Relaxed surfaces of CaHf3B8 (P6/mmm)

Miller indices refer to the conventional cell with roughly a = 3.2 Å, c = 14.5 Å. A slab's termination, or an adsorbate's site, needn't be the most stable one. Unless it was free, the lattice is the bulk crystal's, which may come from another functional.

A (0001) slab (16 B, 2 Ca and 6 Hf atoms), relaxed in r2SCAN:
24
Lattice="3.1563 0 0 0 5.4669 0 0 0 29.4957" pbc="T T F"
Ca 0 0 7.644
B 1.578 0.924 9.585
B 0 1.831 9.584
B 0 3.636 9.584
B 1.578 4.543 9.585
Hf 0 0 11.271
Hf 1.578 2.733 11.272
B 1.578 0.912 13.014
B 0 1.823 13.01
B 0 3.644 13.01
B 1.578 4.555 13.014
Hf 0 0 14.742
Hf 1.578 2.733 14.754
B 1.578 0.91 16.485
B 0 1.821 16.482
B 0 3.646 16.482
B 1.578 4.557 16.485
Hf 0 0 18.224
Hf 1.578 2.733 18.225
B 1.578 0.902 19.912
B 0 1.809 19.911
B 0 3.658 19.911
B 1.578 4.565 19.912
Ca 1.578 2.733 21.852

A (0001) slab (8 B, 1 Ca and 3 Hf atoms), relaxed in r2SCAN with the first 4 atoms held:
12
Lattice="3.1563 0 0 -1.5782 2.7334 0 0 0 27.4328" pbc="T T F"
Hf 0 0 12.685
B 1.578 0.911 14.42
B 0 1.822 14.42
Hf 0 0 16.148
B 1.578 0.911 7.558
B 0 1.822 7.558
Hf 0 0 9.163
B 1.578 0.911 10.94
B 0 1.822 10.94
B 1.578 0.911 17.869
B 0 1.822 17.869
Ca 0 0 19.866
